Computed properties of LaSiTe3 (P-31m)

LaSiTe3 was derived from YSiTe3 (P-31m; itself a constructed crystal) by replacing Y by La.

We optimised the atoms and lattice with plane-wave HSE06+D3 in VASP, keeping the symmetry. For comparison we relaxed it with r2SCAN+D3(BJ) (VASP) and the machine-learned potential MACE-MPA-0+D3(BJ).

Computing times, on virtual CPUs of a shared AMD EPYC server
Method | k-points | One run
HSE06+D3 (VASP) | 3×3×3 | 8.9 min on 16 CPUs
r2SCAN+D3(BJ) (VASP) | 4×4×4 | 4 min on 2 CPUs
r2SCAN+rVV10 (VASP) | 4×4×4 | 21 min on 1 CPU
RS-DDH (VASP) | 3×3×2 | 3.5 min on 8 CPUs
MACE-MPA-0+D3(BJ) | n/a | under 1 s on 1 CPU
One run is the wall time to compute the 10-atom cell from scratch, at fixed geometry with those k-points, plus any analysis of its bands, orbitals and charges, which differs between methods. One run of RS-DDH (VASP) leaves out the run for its permittivity. Semilocal runs correct the energies, forces and stresses of HSE06+D3 (VASP) for a coarse k-mesh, and a single run's time leaves them out.

A machine-learned potential finds that this structure, once disturbed, distorts and gains at least 79 meV per atom. Spin-orbit coupling is left out of the properties listed below, though the crystal holds Te. HSE06+D3 (VASP): In tests on layered crystals, this functional mostly had a layer's own lattice within 1%, but put the layers 2 to 3% too far apart.

Band gap (eV): HSE06+D3 gives 1.58, r2SCAN+D3(BJ) gives 1.18
Formation energy (eV/atom): r2SCAN+D3(BJ) gives −0.921, MACE-MPA-0+D3(BJ) gives −0.754
Volume per atom (Å³): HSE06+D3 gives 37.27, r2SCAN+D3(BJ) gives 36.53, MACE-MPA-0+D3(BJ) gives 34.31
Bulk modulus (GPa): MACE-MPA-0+D3(BJ) gives 19
Harmonic-mean electron mass (m_e): r2SCAN+D3(BJ) gives 0.500

In HSE06+D3 the gap is indirect. Rev-vdW-DF2 in the program VASP disagrees on the band gap, giving 0.76 eV.

At 0 K, MACE-MPA-0+D3(BJ) finds it unstable, with imaginary vibration at the zone centre (down to 29i cm⁻¹).

{"space_group": "P-31m (No. 162)", "abc_angstrom": [7.571, 7.571, 7.506], "angles": [90, 90, 120], "sites": [["Si", "2e", 0, 0, 0.154], ["La", "2c", 0.3333, 0.6667, 0], ["Te", "6k", 0, 0.3151, 0.2608]]}

La has 6 Te at 3.25 Å.